Relaxed structures from a DFT study of interstitial O in a stack of amorphous Al2O3 between TiN(001) electrodes

They can include metastable forms and reference structures, such as a clean host or a free molecule. Learned potentials proposed many of the starting structures, and made any amorphous part.

A periodic cell (Al68N65O103Ti65), relaxed in r2SCAN:
301
Lattice="10.79 0 0 0 10.79 0 0.0712 -0.8978 25.9764" pbc="T T T"
N 6.618 0.141 0.038
Ti 8.635 0.542 0.031
Ti 6.264 2.277 0.004
N 8.256 2.668 0.041
Ti 10.24 3.047 0.042
Ti 3.789 3.932 0.02
N 5.787 4.326 0.017
N 9.069 9.292 0.037
Ti 2.048 1.39 0.103
Ti 5.43 6.437 0.086
N 7.438 6.838 0.119
Ti 9.476 7.277 0.064
N 0.789 7.655 0.069
Ti 2.845 8.107 0.11
N 4.967 8.501 0.102
Ti 0.334 9.673 0.128
Ti 4.603 10.538 0.128
Ti 6.622 0.166 2.15
N 8.688 0.595 2.129
Ti 10.754 1.02 2.116
N 2.045 1.434 2.117
Ti 4.127 1.861 2.085
N 6.2 2.255 2.103
Ti 8.266 2.666 2.141
N 10.339 3.09 2.103
Ti 1.629 3.515 2.082
N 3.711 3.929 2.077
Ti 5.793 4.338 2.139
N 7.853 4.751 2.12
Ti 9.918 5.156 2.115
N 1.21 5.582 2.088
Ti 3.283 5.999 2.066
N 5.367 6.411 2.146
N 7.029 8.9 2.143
Ti 2.457 10.139 2.115
N 4.537 10.566 2.139
Ti 7.436 6.841 2.171
N 9.511 7.237 2.151
Ti 0.79 7.643 2.157
N 2.878 8.073 2.152
Ti 4.987 8.495 2.164
Ti 9.079 9.306 2.177
N 0.378 9.725 2.158
N 10.763 1.026 4.232
Ti 2.047 1.438 4.208
N 4.129 1.859 4.22
Ti 6.211 2.272 4.239
N 8.279 2.683 4.234
Ti 10.345 3.101 4.213
N 1.636 3.518 4.215
Ti 3.714 3.932 4.214
N 5.786 4.344 4.225
N 9.937 5.172 4.223
Ti 1.232 5.593 4.241
N 3.292 6.004 4.23
Ti 5.359 6.413 4.239
N 4.958 8.493 4.246
Ti 0.398 9.739 4.25
N 2.466 10.157 4.23
Ti 4.531 10.58 4.227
N 6.621 0.191 4.257
Ti 8.698 0.613 4.254
Ti 7.857 4.75 4.263
N 7.448 6.837 4.268
Ti 9.524 7.243 4.269
N 0.804 7.661 4.269
Ti 2.876 8.078 4.251
Ti 7.033 8.911 4.321
N 9.1 9.324 4.284
N 4.542 -0.209 6.329
N 2.054 1.451 6.312
Ti 4.126 1.881 6.343
N 6.211 2.276 6.317
Ti 8.292 2.684 6.345
Ti 1.647 3.536 6.341
N 3.713 3.937 6.305
Ti 5.769 4.347 6.315
N 7.873 4.771 6.343
Ti 9.969 5.191 6.327
N 1.231 5.601 6.348
N 5.374 6.427 6.339
Ti 4.956 8.502 6.33
Ti 2.461 10.168 6.348
Ti 6.625 0.189 6.364
N 8.702 0.619 6.372
Ti 10.774 1.037 6.351
N 10.362 3.115 6.356
Ti 3.3 5.99 6.387
Ti 7.46 6.86 6.381
N 9.53 7.257 6.382
Ti 0.805 7.664 6.387
N 2.882 8.083 6.36
N 7.035 8.918 6.375
Ti 9.116 9.338 6.385
N 0.395 9.745 6.354
Ti 1.99 1.394 8.343
Ti 6.287 2.362 8.33
Ti 3.796 3.94 8.338
Ti 4.465 -0.262 8.356
Ti 8.795 0.698 8.418
Ti 10.284 3.154 8.44
Ti 7.884 4.729 8.361
N 9.945 5.213 8.426
Ti 1.199 5.631 8.374
Ti 5.384 6.425 8.362
Ti 9.549 7.202 8.401
Ti 2.939 8.157 8.424
Ti 6.957 8.919 8.376
Ti 0.446 9.765 8.389
N 6.625 0.213 8.548
N 10.781 1.046 8.512
N 4.14 1.876 8.513
N 8.298 2.707 8.515
N 1.64 3.551 8.509
N 5.812 4.356 8.452
N 4.963 8.511 8.459
N 2.46 10.18 8.496
N 3.342 6.009 8.599
N 7.46 6.846 8.618
N 9.127 9.325 8.596
N 0.804 7.665 8.669
Al 6.57 0.346 10.423
Al 4.123 1.878 10.438
Al 1.626 3.49 10.435
O 4.648 -0.063 10.478
O 2.191 1.592 10.468
O 6.088 2.214 10.488
O 10.598 3.554 10.518
O 3.516 3.879 10.458
Al 3.534 5.855 10.512
Al 7.214 6.808 10.513
O 7.215 8.802 10.52
O 8.513 0.337 10.59
O 7.865 4.996 10.627
O 5.402 6.408 10.627
O 2.81 8.112 10.561
Al 9.13 9.307 10.578
O 0.282 9.598 10.614
Al 0.913 7.769 10.693
O 1.562 5.8 10.754
O 9.661 7.478 10.872
Al 1.222 0.222 11.181
Al 6.825 3.64 11.313
Al 3.774 9.374 11.372
Al 9.367 4.344 11.453
O 8.348 2.892 11.935
O 10.726 1.121 12.026
Al 8.917 1.197 12.106
O 6.635 0.052 12.197
O 4.343 1.898 12.241
O 1.659 3.441 12.241
O 2.475 10.291 12.228
O 3.576 6.024 12.325
Al 6.866 9.005 12.329
O 7.273 7.097 12.377
O 5.064 8.615 12.413
Al 5.345 6.469 12.53
O 8.738 9.176 12.528
O 5.959 4.593 12.56
Al 1.829 5.914 12.559
Al 9.187 7.269 12.743
O 0.955 7.533 12.66
O 9.766 5.454 12.83
Al 3.107 2.796 12.991
Al 0.6 2.28 13.128
Al 5.544 0.97 13.208
O 8.888 0.654 13.828
O 2.059 1.61 13.829
O 1.494 5.065 14.03
Al 2.694 -0.145 14.091
O 4.511 -0.081 14.104
O 6.403 2.181 14.058
O 10.126 2.96 14.141
Al 5.714 3.724 14.063
Al 1.327 8.32 14.239
O 3.918 3.678 14.264
O 5.216 7.027 14.285
O 2.998 8.783 14.338
Al 8.62 9.703 14.329
Al 4.796 8.844 14.376
Al 10.616 4.681 14.464
O 6.805 9.43 14.498
O 9.322 7.996 14.566
O 0.818 10.009 14.657
Al 9.1 1.694 15.258
O 6.279 4.776 15.373
Al 2.637 4.131 15.455
O 9.449 5.493 15.526
O 0.908 7.216 15.535
Al 4.96 5.99 15.624
O 3.233 5.717 15.909
O 2.711 0.507 15.953
O 0.943 3.945 15.997
O 8.395 -0.059 16.122
Al 1 0.121 16.144
Al 7.965 4.767 16.145
Al 9.98 7.184 16.099
O 8.132 2.934 16.228
Al 6.474 10.122 16.236
O 10.582 1.441 16.349
O 4.938 9.124 16.27
O 5.822 1.057 16.621
Al 4.034 1.37 16.743
O 3.501 3.102 16.839
Al 1.866 6.339 16.904
Al 0.366 2.896 17.235
O 5.198 6.582 17.233
O 9.921 8.69 17.194
Al 6.834 2.328 17.365
O 7.795 5.787 17.51
Al 4.257 8.085 17.532
O 2.491 7.888 17.633
O 0.209 6.625 17.73
Al 8.819 9.948 17.746
O 1.104 -0.534 17.802
O 7.122 9.425 17.807
O 6.051 3.726 18.099
Al 0.763 8.468 18.084
O 1.959 5.026 18.204
Al 6.251 5.516 18.195
O 10.079 3.845 18.286
O 3.835 0.816 18.39
O 1.552 2.266 18.378
Al 2.875 3.549 18.545
O 7.937 1.595 18.63
Al 2.103 0.617 18.686
Al 0.208 5.319 18.985
O 4.86 8.181 19.181
Al 8.963 2.915 19.303
Al 6.432 8.945 19.38
O 9.278 10.093 19.492
O 5.512 5.568 19.793
O 0.483 8.395 19.848
O 5.838 -0.351 20.007
O 9.697 6.17 20.016
Al 7.038 0.92 20.107
O 5.73 2 20.054
O 3.732 3.425 20.086
O 7.825 3.923 20.145
Al 4.371 0.787 20.187
Al 5.699 3.759 20.151
O 7.635 7.993 20.189
O 2.501 0.271 20.288
O 10.187 2.057 20.276
Al 9.467 7.995 20.267
O 1.005 4.543 20.478
Al 4.611 6.936 20.463
O 2.85 6.864 20.568
Al 9.745 0.404 20.842
Al 8.717 5.134 21.09
Al 1.733 8.169 21.1
Al 0.317 3.154 21.375
O 8.132 0.853 21.468
Al 1.916 5.628 21.527
O 5.361 7.576 21.866
O 0.196 0.085 21.999
Al 2.059 0.42 21.999
O 4.014 1.147 21.988
O 5.563 3.76 21.965
O 9.265 8.155 22.036
O 1.747 2.386 22.075
Al 3.783 3.145 22.056
O 9.814 4.133 22.081
O 7.525 5.925 22.06
O 0.913 6.95 22.123
Al 7.424 7.775 22.121
O 2.436 9.361 22.119
O 3.163 4.864 22.439
O 6.756 9.579 22.376
Al 7.489 0.21 23.066
Al 6.616 4.719 23.07
Al 10.455 7.582 23.219
Al 5.472 8.684 23.226
Al 4.417 0.945 23.823
Al 10.711 0.108 23.868
O 1.992 0.398 23.876
O 6.207 1.125 23.879
O 3.561 2.67 23.879
O 0.969 4.336 23.941
Al 9.856 4.43 23.892
Al 3.666 5.675 23.933
Al 2.496 9.101 23.922
O 4.319 9.805 23.93
O 8.929 -0.18 23.969
O 10.66 1.982 23.994
Al 1.608 2.61 23.974
O 7.995 4.029 23.982
O 5.389 5.48 24.039
O 9.735 6.236 24.029
O 3.084 7.346 23.983
O 6.882 7.814 23.964
O 0.527 8.956 23.992
N 3.337 5.126 25.775
Ti 7.108 7.964 25.829
N 10.823 0.088 25.94
N 4.206 0.939 25.863
N 1.716 2.576 25.94
N 9.96 4.244 25.916
N 2.52 9.24 25.921
Ti 7.858 3.826 25.956
Ti 1.248 4.747 25.968

A periodic cell (Al68N65O103Ti65), relaxed in r2SCAN:
301
Lattice="10.79 0 0 0 10.79 0 0.0712 -0.8978 25.9764" pbc="T T T"
N 6.635 0.151 0.032
Ti 8.647 0.557 0.039
Ti 6.279 2.3 0.009
N 8.265 2.682 0.029
Ti 10.241 3.066 0.034
Ti 3.798 3.973 0.029
N 5.795 4.349 0.012
Ti 1.182 5.674 0.006
Ti 2.046 1.415 0.11
Ti 5.447 6.468 0.092
N 7.449 6.856 0.134
Ti 9.491 7.296 0.075
N 0.796 7.678 0.068
Ti 2.849 8.122 0.114
N 5.001 8.518 0.095
N 9.088 9.31 0.064
Ti 0.344 9.685 0.141
Ti 4.647 10.528 0.102
Ti 6.635 0.17 2.149
N 8.699 0.611 2.131
Ti 10.764 1.038 2.11
N 2.055 1.45 2.117
Ti 4.135 1.878 2.08
N 6.21 2.269 2.1
Ti 8.277 2.68 2.135
N 10.346 3.106 2.094
Ti 1.635 3.53 2.072
N 3.719 3.947 2.075
Ti 5.802 4.358 2.136
N 7.862 4.769 2.119
Ti 9.927 5.17 2.11
N 1.218 5.6 2.087
Ti 3.289 6.018 2.06
N 5.377 6.429 2.147
Ti 2.472 10.159 2.116
N 4.551 10.582 2.122
Ti 7.447 6.871 2.175
N 9.521 7.253 2.155
Ti 0.798 7.661 2.157
N 2.891 8.092 2.153
Ti 5.011 8.513 2.166
N 7.041 8.917 2.179
Ti 9.078 9.32 2.187
N 0.385 9.742 2.161
N 10.772 1.04 4.231
Ti 2.056 1.452 4.201
N 4.138 1.873 4.216
Ti 6.22 2.286 4.236
N 8.288 2.697 4.232
Ti 10.352 3.114 4.207
N 1.644 3.532 4.21
Ti 3.723 3.947 4.21
N 5.794 4.357 4.224
N 9.945 5.184 4.22
Ti 1.242 5.608 4.232
N 3.301 6.017 4.228
Ti 5.366 6.426 4.239
Ti 2.885 8.091 4.249
N 4.968 8.507 4.247
N 2.477 10.171 4.23
Ti 4.541 10.592 4.224
N 6.628 0.203 4.257
Ti 8.706 0.628 4.252
Ti 7.864 4.76 4.26
N 7.457 6.85 4.272
Ti 9.535 7.255 4.269
N 0.813 7.674 4.271
Ti 7.042 8.925 4.338
N 9.108 9.338 4.289
Ti 0.41 9.752 4.252
N 4.549 -0.199 6.329
N 2.061 1.461 6.309
Ti 4.131 1.891 6.339
N 6.218 2.286 6.315
Ti 8.3 2.694 6.346
Ti 1.654 3.546 6.341
N 3.72 3.947 6.302
Ti 5.777 4.357 6.315
N 7.88 4.78 6.341
Ti 9.977 5.199 6.325
N 1.238 5.61 6.342
N 5.381 6.437 6.34
Ti 4.964 8.513 6.331
Ti 2.469 10.178 6.348
Ti 6.632 0.199 6.364
N 8.709 0.629 6.372
Ti 10.783 1.049 6.353
N 10.369 3.125 6.351
Ti 3.306 5.999 6.388
Ti 7.468 6.868 6.382
N 9.537 7.266 6.383
Ti 0.812 7.671 6.389
N 2.89 8.093 6.359
N 7.043 8.928 6.385
Ti 9.123 9.348 6.384
N 0.403 9.755 6.355
Ti 1.996 1.4 8.341
Ti 6.293 2.368 8.329
Ti 3.802 3.948 8.336
Ti 4.47 -0.255 8.355
Ti 8.801 0.708 8.418
Ti 10.29 3.16 8.436
Ti 7.89 4.736 8.36
N 9.952 5.22 8.426
Ti 1.206 5.638 8.372
Ti 5.388 6.43 8.361
Ti 9.558 7.208 8.4
Ti 2.944 8.163 8.422
Ti 6.964 8.926 8.378
Ti 0.452 9.771 8.388
N 6.631 0.219 8.549
N 10.787 1.053 8.515
N 4.146 1.883 8.512
N 8.303 2.714 8.517
N 1.646 3.556 8.507
N 5.818 4.363 8.453
N 4.968 8.518 8.462
N 2.466 10.186 8.499
N 3.347 6.016 8.6
N 7.465 6.852 8.619
N 9.133 9.33 8.6
N 0.81 7.671 8.671
Al 6.574 0.349 10.424
Al 4.129 1.884 10.436
Al 1.632 3.492 10.43
O 4.653 -0.059 10.48
O 2.197 1.596 10.469
O 6.093 2.216 10.489
O 10.604 3.555 10.52
O 3.522 3.881 10.457
Al 3.534 5.861 10.511
Al 7.219 6.812 10.512
O 7.219 8.802 10.524
O 8.517 0.339 10.593
O 7.871 5 10.629
O 5.405 6.409 10.63
O 2.814 8.11 10.565
Al 9.135 9.309 10.577
O 0.287 9.598 10.618
Al 0.918 7.769 10.693
O 1.564 5.802 10.755
O 9.665 7.478 10.876
Al 1.226 0.225 11.176
Al 6.831 3.642 11.305
Al 3.777 9.377 11.368
Al 9.372 4.346 11.45
O 8.352 2.895 11.938
O 10.732 1.123 12.027
Al 8.923 1.199 12.105
O 6.638 0.049 12.198
O 4.349 1.899 12.243
O 1.666 3.443 12.237
O 2.478 10.294 12.228
O 3.577 6.016 12.326
Al 6.868 9.003 12.33
O 7.276 7.095 12.379
O 5.063 8.616 12.415
Al 5.349 6.457 12.525
O 8.742 9.174 12.53
O 5.963 4.585 12.559
Al 1.829 5.902 12.559
Al 9.191 7.269 12.741
O 0.954 7.522 12.668
O 9.769 5.451 12.834
Al 3.112 2.797 12.989
Al 0.606 2.286 13.123
Al 5.543 0.961 13.208
O 8.892 0.652 13.827
O 2.063 1.616 13.836
O 1.493 5.045 14.032
Al 2.691 -0.151 14.088
O 4.509 -0.09 14.104
O 6.399 2.166 14.071
O 10.134 2.958 14.146
Al 5.715 3.71 14.057
Al 1.319 8.307 14.248
O 3.919 3.681 14.267
O 5.208 7.014 14.279
O 2.99 8.775 14.339
Al 8.625 9.7 14.327
Al 4.787 8.83 14.362
Al 10.607 4.684 14.463
O 6.808 9.422 14.493
O 9.323 7.992 14.569
O 0.813 10.001 14.663
Al 9.115 1.691 15.253
Al 2.618 4.122 15.448
O 6.275 4.759 15.371
O 9.434 5.487 15.526
O 0.896 7.191 15.537
Al 4.942 5.964 15.604
O 3.216 5.705 15.915
O 2.713 0.494 15.954
O 0.926 3.972 16.026
O 8.401 -0.071 16.122
Al 1 0.117 16.146
Al 7.958 4.747 16.143
Al 9.971 7.173 16.1
O 8.142 2.915 16.23
Al 6.466 10.105 16.219
O 4.932 9.101 16.259
O 10.589 1.444 16.352
O 5.817 1.032 16.623
Al 4.03 1.373 16.733
O 3.477 3.096 16.836
Al 1.841 6.301 16.915
O 5.189 6.553 17.213
O 9.914 8.668 17.204
Al 0.352 2.902 17.253
Al 6.853 2.286 17.359
O 7.778 5.749 17.519
Al 4.23 8.051 17.493
O 2.472 7.864 17.622
O 0.2 6.602 17.746
Al 8.812 9.93 17.742
O 1.1 -0.547 17.802
O 7.11 9.412 17.794
O 6.05 3.668 18.089
Al 0.756 8.451 18.098
O 1.955 5.003 18.243
Al 6.223 5.459 18.161
O 10.07 3.826 18.335
O 3.818 0.856 18.39
O 1.529 2.251 18.395
O 7.946 1.554 18.643
Al 2.866 3.516 18.557
Al 2.089 0.605 18.69
Al 0.201 5.316 19.027
O 4.811 8.133 19.152
Al 8.952 2.885 19.343
Al 6.378 8.912 19.335
O 9.271 10.048 19.496
O 5.474 5.502 19.755
O 0.498 8.412 19.866
O 5.769 -0.384 19.976
O 9.672 6.202 20.023
Al 7.041 0.831 20.107
O 5.785 1.971 20.095
O 3.733 3.318 20.098
O 7.797 3.918 20.142
Al 4.354 0.864 20.165
Al 5.77 3.725 20.167
O 7.57 8.014 20.202
O 2.502 0.246 20.292
O 10.151 2.029 20.348
Al 9.418 8.034 20.273
Al 4.543 6.844 20.39
O 0.971 4.545 20.535
O 2.793 6.81 20.559
Al 9.752 0.345 20.872
Al 8.673 5.167 21.076
Al 1.768 8.177 21.1
Al 0.274 3.156 21.438
O 8.113 0.721 21.48
Al 1.844 5.631 21.621
O 5.266 7.539 21.798
O 0.267 0 21.968
Al 2.102 0.488 21.999
O 4.013 1.121 21.997
O 5.562 3.763 21.971
O 7.458 5.942 22.022
O 9.201 8.224 22.026
O 1.748 2.386 22.071
Al 3.787 3.179 22.057
O 9.75 4.156 22.073
O 0.894 7.024 22.144
O 2.789 9.265 22.083
Al 7.287 7.805 22.16
O 3.182 4.902 22.443
O 6.518 9.586 22.381
Al 4.848 9.027 22.579
Al 7.424 0.136 23.099
Al 6.613 4.737 23.074
Al 10.388 7.641 23.207
O 1.991 0.318 23.843
O 0.944 4.373 23.848
O 8.919 -0.205 23.944
Al 10.716 0.101 23.86
Al 4.417 0.998 23.876
O 6.205 1.153 23.885
O 10.681 1.967 23.943
O 3.547 2.685 23.864
Al 9.832 4.485 23.883
Al 3.696 5.74 23.93
Al 1.596 2.672 23.97
O 7.989 4.062 23.985
O 5.41 5.524 24.038
O 9.733 6.275 24.027
O 3.066 7.39 23.989
O 7.172 7.804 23.952
O 0.537 8.976 23.966
Al 2.464 9.153 23.985
O 4.282 9.887 23.977
Ti 7.13 7.973 25.678
N 3.345 5.153 25.76
N 10.83 0.103 25.926
N 4.209 0.973 25.876
N 1.716 2.604 25.912
N 9.973 4.264 25.896
N 2.523 9.261 25.943
Ti 7.865 3.842 25.96

A periodic cell (Al68N65O103Ti65), relaxed in r2SCAN:
301
Lattice="10.79 0 0 0 10.79 0 0.0712 -0.8978 25.9764" pbc="T T T"
Ti 8.63 0.557 0.025
Ti 6.268 2.268 0.016
Ti 3.791 3.935 0.016
N 5.789 4.324 0.048
Ti 7.789 4.722 0.038
N 0.766 7.649 0.04
Ti 7.026 8.897 0.037
N 6.617 0.162 0.054
Ti 2.056 1.39 0.103
N 8.259 2.661 0.09
Ti 10.259 3.031 0.125
Ti 5.434 6.438 0.091
N 7.439 6.828 0.108
Ti 9.468 7.257 0.096
Ti 2.849 8.083 0.107
N 4.961 8.491 0.111
N 9.074 9.305 0.068
Ti 0.324 9.687 0.128
Ti 4.609 10.528 0.109
N 8.688 0.596 2.142
Ti 10.757 1.013 2.126
N 2.045 1.431 2.121
Ti 4.122 1.855 2.093
N 6.196 2.257 2.126
N 10.342 3.087 2.145
Ti 1.636 3.513 2.096
N 3.709 3.925 2.082
N 7.854 4.747 2.144
Ti 9.924 5.16 2.126
N 1.212 5.579 2.085
Ti 3.281 5.994 2.074
Ti 2.461 10.14 2.12
N 4.534 10.564 2.138
Ti 6.615 0.18 2.171
Ti 8.264 2.666 2.17
Ti 5.786 4.335 2.157
N 5.364 6.409 2.155
Ti 7.435 6.83 2.18
N 9.509 7.236 2.162
Ti 0.788 7.643 2.152
N 2.872 8.069 2.159
Ti 4.964 8.488 2.176
N 7.023 8.901 2.161
Ti 9.089 9.31 2.186
N 0.382 9.723 2.162
N 10.762 1.024 4.243
Ti 2.046 1.437 4.218
N 4.127 1.858 4.227
Ti 10.348 3.1 4.222
N 1.636 3.518 4.225
Ti 3.71 3.931 4.224
N 5.783 4.344 4.237
N 9.936 5.172 4.235
N 3.289 6.003 4.236
N 2.463 10.154 4.232
Ti 4.527 10.578 4.24
N 6.618 0.194 4.271
Ti 8.698 0.612 4.279
Ti 6.206 2.269 4.258
N 8.276 2.682 4.253
Ti 7.857 4.755 4.27
Ti 1.228 5.593 4.255
Ti 5.356 6.415 4.254
N 7.445 6.835 4.279
Ti 9.522 7.244 4.274
N 0.801 7.659 4.271
Ti 2.871 8.075 4.253
N 4.952 8.493 4.254
Ti 7.03 8.91 4.305
N 9.1 9.325 4.293
Ti 0.395 9.738 4.253
N 4.537 -0.21 6.335
N 2.051 1.45 6.319
N 6.208 2.277 6.33
Ti 1.643 3.536 6.348
N 3.71 3.938 6.313
Ti 5.767 4.349 6.322
Ti 9.966 5.193 6.339
N 5.37 6.428 6.348
Ti 4.953 8.501 6.336
Ti 2.456 10.165 6.349
Ti 6.622 0.187 6.371
N 8.698 0.619 6.384
Ti 10.77 1.037 6.361
Ti 4.123 1.881 6.35
Ti 8.289 2.687 6.351
N 10.359 3.116 6.368
N 7.869 4.772 6.355
N 1.227 5.601 6.356
Ti 3.294 5.992 6.389
Ti 7.458 6.864 6.392
N 9.527 7.257 6.388
Ti 0.802 7.664 6.394
N 2.878 8.083 6.365
N 7.032 8.918 6.374
Ti 9.112 9.335 6.393
N 0.391 9.745 6.36
Ti 1.983 1.395 8.348
Ti 6.282 2.362 8.34
Ti 3.791 3.939 8.345
Ti 4.462 -0.264 8.36
Ti 8.791 0.695 8.425
Ti 7.881 4.734 8.374
N 9.941 5.216 8.433
Ti 1.194 5.632 8.383
Ti 5.383 6.43 8.37
Ti 9.54 7.205 8.414
Ti 2.933 8.157 8.43
Ti 6.954 8.916 8.387
Ti 0.443 9.764 8.396
N 6.619 0.212 8.549
N 10.776 1.046 8.518
N 4.135 1.876 8.514
N 8.293 2.708 8.52
Ti 10.279 3.155 8.453
N 1.636 3.552 8.511
N 5.807 4.356 8.456
N 4.958 8.511 8.463
N 2.455 10.18 8.495
N 3.339 6.01 8.597
N 7.455 6.848 8.622
N 9.121 9.326 8.598
N 0.8 7.667 8.667
Al 6.562 0.336 10.427
Al 4.117 1.873 10.439
Al 1.622 3.496 10.442
O 4.638 -0.067 10.473
O 2.187 1.595 10.463
O 6.081 2.212 10.486
O 10.592 3.558 10.514
O 3.512 3.881 10.454
Al 3.532 5.853 10.512
Al 7.21 6.814 10.523
O 7.206 8.806 10.525
O 8.505 0.34 10.585
O 7.858 5 10.623
O 5.397 6.41 10.62
O 2.8 8.112 10.556
Al 9.12 9.308 10.589
O 0.277 9.599 10.608
O 1.558 5.792 10.745
Al 0.902 7.773 10.695
O 9.653 7.476 10.855
Al 1.219 0.224 11.179
Al 6.816 3.64 11.314
Al 3.767 9.37 11.375
Al 9.362 4.349 11.454
O 8.344 2.899 11.92
O 10.726 1.132 12.007
Al 8.92 1.211 12.091
O 6.619 0.047 12.19
O 4.329 1.893 12.234
O 1.652 3.441 12.244
O 2.467 10.289 12.219
O 3.568 6.031 12.317
O 7.271 7.098 12.379
O 5.054 8.602 12.406
Al 6.861 9.008 12.358
O 5.948 4.6 12.55
Al 5.336 6.474 12.531
O 8.745 9.173 12.517
Al 1.821 5.917 12.553
O 0.939 7.532 12.648
Al 9.189 7.268 12.745
O 9.764 5.458 12.821
Al 3.097 2.788 12.994
Al 0.593 2.275 13.131
Al 5.531 0.966 13.201
O 8.887 0.66 13.795
O 2.053 1.598 13.819
O 6.395 2.188 14.024
O 1.493 5.082 14.026
Al 2.678 -0.154 14.09
O 4.5 -0.092 14.092
O 10.114 2.961 14.125
Al 5.705 3.73 14.054
Al 1.306 8.311 14.237
O 3.911 3.682 14.252
O 5.209 7.021 14.284
O 2.978 8.772 14.315
Al 8.632 9.715 14.324
Al 4.77 8.828 14.37
Al 10.624 4.671 14.471
O 6.806 9.421 14.451
O 9.332 7.997 14.554
O 0.803 10 14.648
Al 9.086 1.675 15.252
O 6.278 4.775 15.36
Al 2.642 4.141 15.452
O 9.456 5.499 15.519
O 0.911 7.21 15.543
Al 4.972 5.994 15.637
O 2.695 0.486 15.942
O 3.241 5.726 15.908
O 0.948 3.908 15.959
O 8.408 -0.051 16.061
Al 7.969 4.758 16.125
Al 9.98 7.191 16.1
Al 0.985 0.088 16.154
O 8.111 2.932 16.189
O 4.92 9.112 16.246
Al 6.455 10.128 16.189
O 10.582 1.422 16.332
O 5.803 1.067 16.572
Al 4.021 1.351 16.727
O 3.503 3.088 16.813
Al 1.882 6.364 16.91
Al 0.382 2.868 17.209
O 5.215 6.579 17.245
O 9.945 8.715 17.159
Al 6.796 2.351 17.333
O 7.809 5.736 17.513
Al 4.278 8.089 17.553
O 2.499 7.9 17.654
O 7.119 9.424 17.697
Al 8.81 9.952 17.712
O 1.116 -0.545 17.818
O 0.209 6.636 17.757
O 6.008 3.733 18.108
Al 0.736 8.471 18.113
O 10.088 3.836 18.229
O 1.959 5.002 18.153
Al 6.273 5.527 18.231
O 3.841 0.808 18.38
O 1.569 2.254 18.363
Al 2.892 3.535 18.515
O 7.896 1.653 18.569
Al 2.114 0.607 18.689
Al 0.225 5.275 18.951
Al 8.961 2.907 19.238
O 4.927 8.162 19.188
Al 6.536 8.904 19.309
O 9.232 -0.433 19.381
O 5.539 5.553 19.836
O 7.829 7.944 19.834
O 5.897 -0.377 19.866
O 0.416 8.384 19.885
Al 7.093 0.885 20.067
O 5.744 1.953 20.068
O 3.736 3.424 20.067
Al 5.683 3.715 20.125
O 7.823 3.872 20.136
O 9.744 6.013 20.08
Al 4.428 0.712 20.169
O 10.233 2.098 20.203
O 2.518 0.217 20.284
Al 9.458 7.78 20.34
O 1.064 4.518 20.427
O 2.839 6.862 20.435
Al 4.631 6.943 20.477
Al 9.756 0.472 20.794
Al 8.732 4.993 21.119
Al 1.764 8.165 21.063
Al 0.376 3.144 21.296
Al 2.009 5.608 21.423
O 8.18 0.98 21.457
O 0.181 0.146 21.993
Al 2.066 0.413 21.992
O 4.008 1.104 21.987
Al 3.765 3.102 22.037
O 5.547 3.665 21.957
O 5.012 7.522 22.009
O 1.778 2.398 22.059
O 9.868 4.037 22.097
O 1.023 6.897 22.112
O 9.356 8.015 22.107
O 2.394 9.359 22.145
O 7.56 5.737 22.17
O 6.607 9.885 22.295
O 3.191 4.849 22.417
Al 7.496 0.332 23.035
Al 6.595 4.493 23.11
Al 8.136 7.115 23.095
Al 5.633 8.728 23.052
Al 10.679 7.542 23.256
Al 4.482 0.92 23.8
Al 10.703 0.151 23.855
O 1.896 0.526 23.879
O 6.24 1.245 23.938
O 3.584 2.649 23.88
Al 9.9 3.959 23.914
Al 3.734 5.703 23.875
Al 2.58 9.041 23.921
O 4.361 9.768 23.929
O 8.921 -0.136 23.968
O 10.575 2.111 24.003
Al 1.65 2.566 23.977
O 8.02 3.867 24.002
O 0.985 4.314 23.977
O 5.446 5.412 24.048
O 9.554 6.387 23.988
O 2.996 7.289 24.037
O 6.932 7.915 24.018
O 0.583 8.975 24.008
N 3.35 5.119 25.765
N 10.82 0.101 25.931
N 4.21 0.931 25.868
N 9.959 4.233 25.919
Ti 1.248 4.744 25.938
N 2.531 9.24 25.919
N 1.716 2.567 25.953
